Relaxed structures: Fd-3m LaNi2(100) on Pnma Ni2Ge(100)

2 cells of LaNi2(100) on 2 of Ni2Ge(100), with [010] along [001]; the film is strained by +4.1% and −1.5% in the plane and −1.7% along its normal. The learned potential PET-MAD placed the film on the substrate, for up to three pairs of terminations. DFT then relaxed up to 6 Å on each side of the interface, with the rest of the substrate held and the rest of the film rigid, and the same atoms of each slab alone.

The interface (20 Ge, 14 La and 68 Ni atoms), relaxed in r2SCAN+rVV10:
102
Lattice="0 7.1651 0 -7.5734 0 0 0 0 38.4" pbc="T T F"
Ni -6.625 4.961 6.87
Ni -2.838 4.961 6.87
Ge -6.623 2.664 7.338
Ge -2.836 2.664 7.338
Ge -4.731 6.236 7.327
Ge -0.945 6.236 7.327
Ni -6.624 0.337 7.546
Ni -2.838 0.337 7.546
Ni -4.731 3.946 8.077
Ni -0.944 3.946 8.077
Ni -4.731 1.528 8.659
Ni -0.944 1.528 8.659
Ni -6.623 5.56 9.206
Ni -2.836 5.56 9.206
Ni -6.625 3.068 9.743
Ni -2.838 3.068 9.743
Ge -6.624 0.721 9.912
Ge -2.838 0.721 9.912
Ge -4.731 4.358 10.352
Ge -0.945 4.358 10.352
Ni -4.731 6.694 10.575
Ni -0.944 6.694 10.575
Ni -4.735 2.033 11.202
Ni -0.948 2.033 11.202
Ni -6.626 5.095 11.676
Ni -2.839 5.095 11.676
Ni -6.627 0.43 12.284
Ni -2.84 0.43 12.284
Ge -6.627 2.772 12.478
Ge -2.84 2.772 12.478
Ge -4.733 6.354 12.878
Ge -0.947 6.354 12.878
Ni -4.733 4.013 13.072
Ni -0.947 4.013 13.072
Ni -4.704 1.473 13.735
Ni -0.97 1.463 13.715
Ni -6.624 5.701 14.217
Ni -2.846 5.7 14.21
Ni -6.62 3.16 14.747
Ni -2.845 3.138 14.782
Ge -6.622 0.821 15.028
Ge -2.844 0.795 15.14
Ge -4.746 4.374 15.421
Ge -0.936 4.388 15.431
Ni -0.939 6.721 15.736
Ni -4.743 6.696 15.757
Ni -0.917 2.103 16.132
Ni -4.757 2.063 16.21
Ni -2.834 5.112 16.703
Ni -6.652 5.168 16.73
Ni -6.594 0.518 17.319
Ni -2.89 0.311 17.468
Ge -2.848 2.69 17.602
Ni -4.759 4.029 17.812
Ni -0.967 4.011 17.899
Ge -6.606 2.774 18.109
Ge -0.887 6.313 18.133
Ge -4.877 6.356 18.165
Ni -0.949 1.476 18.467
Ni -4.666 1.639 18.752
Ni -6.572 5.011 19.43
Ni -2.53 1.695 20.089
Ni -0.461 3.278 20.146
La -3.153 4.487 20.122
Ni -4.011 7.082 20.191
La -6.967 0.668 20.557
Ni -4.39 1.815 21.63
Ni -6.117 3.483 21.596
Ni -0.468 5.252 21.61
Ni -2.224 7 21.722
La -5.181 5.957 22.408
La -1.513 2.589 22.518
Ni -6.162 1.652 23.392
Ni -4.245 3.458 23.393
Ni -2.345 5.227 23.387
Ni -0.402 7.021 23.404
La -3.37 0.685 24.208
La -7.094 4.319 24.26
Ni -0.462 1.637 25.162
Ni -2.356 3.428 25.162
Ni -4.249 5.22 25.162
Ni -6.142 7.011 25.162
La -5.196 2.533 26.056
La -1.409 6.115 26.056
Ni -2.331 1.62 26.955
Ni -0.45 3.398 26.957
Ni -6.118 5.202 26.955
Ni -4.237 6.981 26.957
La -7.022 0.677 27.798
La -3.235 4.259 27.798
Ni -4.225 1.6 28.709
Ni -0.438 5.183 28.709
Ni -6.208 3.473 28.784
Ni -2.421 7.056 28.784
La -1.352 2.439 29.686
La -5.139 6.021 29.686
Ni -6.149 1.63 30.4
Ni -4.302 3.44 30.395
Ni -2.363 5.213 30.4
Ni -0.516 7.023 30.395
La -3.91 1.31 31.592
La -0.124 4.892 31.592

The strained slab of Fd-3m LaNi2(100) alone (14 La and 28 Ni atoms), relaxed in r2SCAN+rVV10:
42
Lattice="0 7.1651 0 -7.5734 0 0 0 0 25.6" pbc="T T F"
La -7.138 0.726 7.09
Ni -2.413 1.663 7.086
Ni -0.455 3.409 7.084
La -3.303 4.362 7.084
Ni -6.201 5.249 7.086
Ni -4.239 6.988 7.083
Ni -4.349 1.716 8.547
Ni -6.089 3.354 8.541
Ni -2.301 6.939 8.545
Ni -0.559 5.298 8.551
La -1.439 2.547 9.39
La -5.223 6.128 9.393
Ni -6.178 1.63 10.278
Ni -4.265 3.437 10.279
Ni -2.392 5.212 10.28
Ni -0.476 7.022 10.279
La -3.313 0.735 11.175
La -7.098 4.313 11.175
Ni -0.469 1.632 12.07
Ni -2.363 3.424 12.07
Ni -4.256 5.215 12.07
Ni -6.149 7.006 12.07
La -5.203 2.528 12.964
La -1.416 6.111 12.964
Ni -2.338 1.615 13.863
Ni -0.457 3.394 13.865
Ni -6.125 5.198 13.863
Ni -4.244 6.976 13.865
La -7.029 0.672 14.706
La -3.242 4.255 14.706
Ni -4.232 1.595 15.617
Ni -0.445 5.178 15.617
Ni -6.215 3.469 15.692
Ni -2.428 7.051 15.692
La -1.359 2.434 16.594
La -5.146 6.016 16.594
Ni -6.157 1.626 17.308
Ni -4.309 3.436 17.303
Ni -2.37 5.208 17.308
Ni -0.523 7.018 17.303
La -3.917 1.305 18.5
La -0.131 4.887 18.5

The interface (20 Ge, 14 La and 68 Ni atoms), relaxed in r2SCAN+rVV10:
102
Lattice="0 7.1651 0 -7.5734 0 0 0 0 38.4" pbc="T T F"
Ni -6.625 4.961 6.631
Ni -2.838 4.961 6.631
Ge -6.623 2.664 7.1
Ge -2.836 2.664 7.1
Ge -4.731 6.236 7.089
Ge -0.945 6.236 7.089
Ni -6.624 0.337 7.308
Ni -2.838 0.337 7.308
Ni -4.731 3.946 7.839
Ni -0.944 3.946 7.839
Ni -4.731 1.528 8.421
Ni -0.944 1.528 8.421
Ni -6.623 5.56 8.967
Ni -2.836 5.56 8.967
Ni -6.625 3.068 9.505
Ni -2.838 3.068 9.505
Ge -6.624 0.721 9.673
Ge -2.838 0.721 9.673
Ge -4.731 4.358 10.113
Ge -0.945 4.358 10.113
Ni -4.731 6.694 10.336
Ni -0.944 6.694 10.336
Ni -4.735 2.033 10.964
Ni -0.948 2.033 10.964
Ni -6.626 5.095 11.437
Ni -2.839 5.095 11.437
Ni -6.627 0.43 12.045
Ni -2.84 0.43 12.045
Ge -6.627 2.772 12.24
Ge -2.84 2.772 12.24
Ge -4.733 6.354 12.639
Ge -0.947 6.354 12.639
Ni -4.733 4.013 12.834
Ni -0.947 4.013 12.834
Ni -4.718 1.481 13.488
Ni -0.959 1.479 13.478
Ni -6.617 5.628 13.937
Ni -2.844 5.679 13.953
Ni -2.849 3.124 14.519
Ni -6.619 3.124 14.57
Ge -6.619 0.772 14.719
Ge -2.84 0.792 14.852
Ge -4.697 4.344 15.226
Ge -0.983 4.334 15.187
Ni -4.74 6.693 15.445
Ni -0.932 6.677 15.395
Ni -4.681 2.042 15.991
Ni -0.974 2.012 15.954
Ni -6.622 5.111 16.441
Ni -2.853 5.25 16.446
Ni -6.62 0.407 16.987
Ni -2.835 0.563 17.181
Ge -6.601 2.756 17.237
Ni -1.035 3.979 17.542
Ni -4.684 4.021 17.706
Ge -0.952 6.385 17.79
Ge -4.716 6.378 17.898
Ge -2.87 2.742 18.249
Ni -4.91 1.516 18.525
Ni -0.781 1.668 18.468
Ni -2.733 5.047 18.976
Ni -6.817 0.126 19.381
La -6.765 4.622 19.654
La -2.65 0.382 20.157
Ni -1.746 3.413 20.695
Ni -7.519 1.776 20.924
Ni -3.692 5.297 21.144
Ni -5.368 7.115 21.147
La -4.558 2.762 21.238
La -0.617 6.112 22.04
Ni -7.349 3.516 22.649
Ni -1.717 1.764 22.677
Ni -5.497 5.294 22.777
Ni -3.555 7.132 22.837
La -6.305 1.005 23.56
La -2.699 4.288 23.564
Ni -3.575 1.773 24.439
Ni -5.463 3.53 24.448
Ni -7.36 5.323 24.52
Ni -1.642 7.122 24.484
La -0.728 2.638 25.398
La -4.514 6.22 25.398
Ni -5.441 1.774 26.277
Ni -3.591 3.507 26.282
Ni -1.655 5.356 26.277
Ni -7.377 7.09 26.282
La -2.63 0.853 27.178
La -6.416 4.436 27.178
Ni -5.517 0.031 27.97
Ni -7.292 1.666 27.976
Ni -1.73 3.614 27.97
Ni -3.506 5.248 27.976
Ni -1.62 1.795 29.515
Ni -7.411 3.487 29.529
Ni -5.407 5.378 29.515
Ni -3.624 7.07 29.529
La -4.535 2.646 29.598
La -0.748 6.229 29.598
Ni -2.71 0.97 31.42
Ni -6.497 4.553 31.42
La -0.735 2.619 31.873
La -4.521 6.201 31.873

The strained slab of Fd-3m LaNi2(100) alone (14 La and 28 Ni atoms), relaxed in r2SCAN+rVV10:
42
Lattice="0 7.1651 0 -7.5734 0 0 0 0 25.6" pbc="T T F"
La -2.421 0.733 6.668
La -6.633 4.422 6.677
Ni -1.653 5.386 6.679
Ni -7.341 7.022 6.685
Ni -7.361 1.797 8.042
Ni -3.608 5.363 8.049
Ni -5.367 7.084 8.041
Ni -1.599 3.466 8.05
La -4.46 2.654 8.639
La -0.673 6.23 9.1
Ni -1.685 1.71 9.713
Ni -7.274 3.562 9.719
Ni -5.445 5.29 9.704
Ni -3.513 7.154 9.704
La -6.264 0.957 10.652
La -2.663 4.348 10.659
Ni -3.533 1.751 11.489
Ni -5.413 3.542 11.492
Ni -7.297 5.313 11.562
Ni -1.655 7.142 11.562
La -0.69 2.642 12.438
La -4.476 6.224 12.438
Ni -5.404 1.778 13.317
Ni -3.553 3.511 13.322
Ni -1.617 5.36 13.317
Ni -7.339 7.094 13.322
La -2.592 0.857 14.219
La -6.379 4.44 14.219
Ni -5.479 0.035 15.01
Ni -7.255 1.67 15.016
Ni -1.692 3.618 15.01
Ni -3.468 5.252 15.016
Ni -1.582 1.799 16.555
La -4.497 2.65 16.638
Ni -7.373 3.491 16.569
Ni -5.369 5.382 16.555
La -0.71 6.233 16.638
Ni -3.586 7.074 16.569
Ni -2.672 0.974 18.46
Ni -6.459 4.557 18.46
La -0.697 2.623 18.913
La -4.484 6.205 18.913

The interface (20 Ge, 14 La and 68 Ni atoms), relaxed in r2SCAN+rVV10:
102
Lattice="0 7.1651 0 -7.5734 0 0 0 0 38.4" pbc="T T F"
Ni -6.625 4.961 7.061
Ni -2.838 4.961 7.061
Ge -6.623 2.664 7.529
Ge -2.836 2.664 7.529
Ge -4.731 6.236 7.518
Ge -0.945 6.236 7.518
Ni -6.624 0.337 7.737
Ni -2.838 0.337 7.737
Ni -4.731 3.946 8.268
Ni -0.944 3.946 8.268
Ni -4.731 1.528 8.85
Ni -0.944 1.528 8.85
Ni -6.623 5.56 9.397
Ni -2.836 5.56 9.397
Ni -6.625 3.068 9.934
Ni -2.838 3.068 9.934
Ge -6.624 0.721 10.103
Ge -2.838 0.721 10.103
Ge -4.731 4.358 10.542
Ge -0.945 4.358 10.542
Ni -4.731 6.694 10.766
Ni -0.944 6.694 10.766
Ni -4.735 2.033 11.393
Ni -0.948 2.033 11.393
Ni -6.626 5.095 11.867
Ni -2.839 5.095 11.867
Ni -6.627 0.43 12.475
Ni -2.84 0.43 12.475
Ge -6.627 2.772 12.669
Ge -2.84 2.772 12.669
Ge -4.733 6.354 13.069
Ge -0.947 6.354 13.069
Ni -4.733 4.013 13.263
Ni -0.947 4.013 13.263
Ni -4.766 1.499 13.892
Ni -0.92 1.499 13.908
Ni -2.831 5.667 14.338
Ni -6.635 5.679 14.364
Ni -6.647 3.121 14.985
Ni -2.855 3.236 14.991
Ge -2.845 0.888 15.16
Ge -6.633 0.802 15.321
Ge -4.835 4.387 15.694
Ge -0.886 4.39 15.685
Ni -4.675 6.739 15.704
Ni -1.017 6.751 15.75
Ni -4.723 2.097 16.363
Ni -0.998 2.096 16.417
Ni -2.858 5.119 16.852
Ni -6.654 5.543 16.88
Ni -2.856 0.504 17.479
Ni -6.694 0.944 17.632
Ge -2.849 2.848 17.794
Ge -4.821 6.566 18.05
Ge -0.907 6.569 18.123
Ni -5.083 4.068 18.167
Ni -0.697 4.079 18.158
Ni -4.746 1.7 18.795
Ni -1.075 1.684 18.977
Ge -6.693 2.895 19.611
La -2.908 5.063 19.838
La -6.548 6.543 20.543
La -3.379 1.619 20.969
Ni -0.258 1.774 21.457
Ni -5.524 3.844 21.505
Ni -1.669 7 21.816
Ni -3.923 5.677 21.979
La -0.848 4.349 22.65
Ni -3.631 3.618 23.307
Ni -7.515 0.021 23.442
Ni -1.817 1.858 23.419
Ni -5.796 5.429 23.419
La -6.029 2.263 23.744
La -3.029 6.588 24.19
Ni -5.708 0.001 25.244
Ni -3.68 1.94 25.218
Ni -1.833 3.684 25.185
Ni -7.557 5.385 25.186
La -0.895 0.97 26.022
La -4.682 4.553 26.022
Ni -3.735 0.074 26.916
Ni -5.628 1.866 26.916
Ni -7.522 3.657 26.916
Ni -1.842 5.448 26.916
La -2.79 2.758 27.829
La -6.576 6.341 27.829
Ni -1.868 0.042 28.706
Ni -7.495 1.895 28.704
Ni -5.655 3.625 28.706
Ni -3.709 5.478 28.704
La -4.683 0.97 29.592
La -0.896 4.553 29.592
Ni -0.007 0.139 30.406
Ni -1.776 1.799 30.405
Ni -3.793 3.722 30.406
Ni -5.563 5.381 30.405
La -6.567 2.772 31.836
La -2.781 6.354 31.836
Ni -5.65 0.102 31.891
Ni -3.703 1.83 31.889
Ni -1.863 3.684 31.891
Ni -7.489 5.413 31.889

The strained slab of Fd-3m LaNi2(100) alone (14 La and 28 Ni atoms), relaxed in r2SCAN+rVV10:
42
Lattice="0 7.1651 0 -7.5734 0 0 0 0 25.6" pbc="T T F"
La -1.326 1.502 6.575
La -3.762 3.917 7.832
La -5.76 0.931 8.323
Ni -0.4 2.865 8.606
Ni -2.325 1.24 8.695
Ni -5.957 4.584 8.711
Ni -3.859 6.436 8.776
La -1.036 5.649 9.261
Ni -0.309 1.036 10.314
Ni -2.159 3.065 10.352
Ni -5.962 6.449 10.392
Ni -3.962 4.696 10.452
La -3.253 0.488 11.142
La -6.624 3.49 11.073
Ni -2.054 4.756 12.111
Ni -0.267 6.437 12.091
Ni -5.929 1.056 12.155
Ni -3.97 2.971 12.201
La -1.167 2.017 12.999
La -4.954 5.6 12.999
Ni -4.007 1.122 13.893
Ni -5.9 2.913 13.893
Ni -0.22 4.704 13.893
Ni -2.114 6.495 13.893
La -6.848 0.223 14.806
La -3.062 3.805 14.806
Ni -2.14 1.089 15.682
Ni -0.194 2.943 15.68
Ni -5.927 4.672 15.682
Ni -3.981 6.525 15.68
La -4.955 2.017 16.569
La -1.168 5.6 16.569
Ni -0.279 1.186 17.382
Ni -2.048 2.846 17.382
Ni -4.065 4.769 17.382
Ni -5.835 6.428 17.382
La -3.053 0.236 18.813
La -6.839 3.819 18.813
Ni -5.922 1.149 18.867
Ni -3.975 2.877 18.866
Ni -2.135 4.731 18.867
Ni -0.188 6.46 18.866
